Relaxed structures: Im-3m W(111) on P63/mmc BN(0001)

1 cell of W(111) on 3 of BN(0001), with [1-10] along [1-100]; the film is strained by −3.0% and −3.0% in the plane and +2.8% along its normal. The learned potential PET-MAD placed the film on the substrate, for up to three pairs of terminations. DFT then relaxed up to 6 Å on each side of the interface, with the rest of the substrate held and the rest of the film rigid, and the same atoms of each slab alone.

The strained slab of Im-3m W(111) alone (W13), relaxed in r2SCAN+rVV10:
13
Lattice="0 4.3341 0 -3.7534 -2.1671 0 0 0 24" pbc="T T F"
W -3.268 0.129 6.596
W -2.009 2.31 7.374
W -0.754 0.149 8.169
W -3.26 0.143 9.173
W -2.008 2.312 10.096
W -0.756 0.144 11.051
W -3.261 0.142 12.001
W -2.009 2.308 12.939
W -0.758 0.14 13.879
W -3.259 0.139 14.822
W -2.008 2.305 15.783
W -0.755 0.137 16.632
W -3.257 0.138 17.398
